Relaxed structures: Fm-3m TaN(100) on Fm-3m KCl(100)

2 cells of TaN(100) on 1 of KCl(100), with [010] along [011]; the film is strained by +0.5% and +0.5% in the plane and +0.1% along its normal. The learned potential PET-MAD placed the film on the substrate, for up to three pairs of terminations. DFT then relaxed up to 6 Å on each side of the interface, with the rest of the substrate held and the rest of the film rigid, and the same atoms of each slab alone.

The interface (6 Cl, 6 K, 12 N and 12 Ta atoms), relaxed in r2SCAN+rVV10:
36
Lattice="4.4126 0 0 0 4.4126 0 0 0 43.2" pbc="T T F"
Cl 4.41 0.002 6.68
K 2.205 2.208 6.706
K 0.007 0.005 9.798
Cl 2.209 2.209 9.799
Cl 0 0 12.923
K 2.206 2.206 12.923
K 0 0 16.043
Cl 2.206 2.206 16.043
Cl 4.404 0.01 19.142
K 2.198 2.216 19.177
K 4.407 0.002 22.204
Cl 2.185 2.237 22.327
N 2.082 0.113 24.971
N 4.318 2.358 24.977
Ta 2.115 2.321 25.273
Ta 4.274 0.164 25.407
Ta 2.136 0.19 27.263
Ta 4.198 2.249 27.26
N 4.343 0.05 27.49
N 1.999 2.4 27.455
N 2.16 0.211 29.465
N 4.259 2.303 29.49
Ta 4.385 0.088 29.713
Ta 2.046 2.438 29.713
Ta 4.087 2.166 31.694
Ta 1.881 4.373 31.694
N 1.872 2.161 31.886
N 4.078 4.367 31.886
N 1.948 0.015 33.894
N 4.154 2.221 33.894
Ta 4.155 0.013 34.139
Ta 1.948 2.219 34.139
Ta 4.081 2.168 36.06
Ta 1.875 4.374 36.06
N 1.876 2.17 36.416
N 4.083 4.376 36.416

The strained slab of Fm-3m TaN(100) alone (12 N and 12 Ta atoms), relaxed in r2SCAN+rVV10:
24
Lattice="4.4126 0 0 0 4.4126 0 0 0 25.6" pbc="T T F"
N 2.12 0.246 7.086
N 4.337 2.482 7.077
Ta 4.327 0.288 7.47
Ta 2.137 2.448 7.471
Ta 2.135 0.321 9.391
Ta 4.242 2.364 9.383
N 4.342 0.16 9.584
N 2.042 2.53 9.585
N 2.191 0.326 11.581
N 4.298 2.431 11.604
Ta 0.002 0.22 11.828
Ta 2.086 2.549 11.831
Ta 1.888 0.084 13.807
Ta 4.095 2.29 13.807
N 4.085 0.079 14
N 1.879 2.285 14
N 1.955 0.139 16.007
N 4.161 2.345 16.007
Ta 4.162 0.137 16.252
Ta 1.956 2.343 16.252
Ta 1.882 0.086 18.173
Ta 4.088 2.292 18.173
N 4.09 0.088 18.529
N 1.884 2.294 18.529
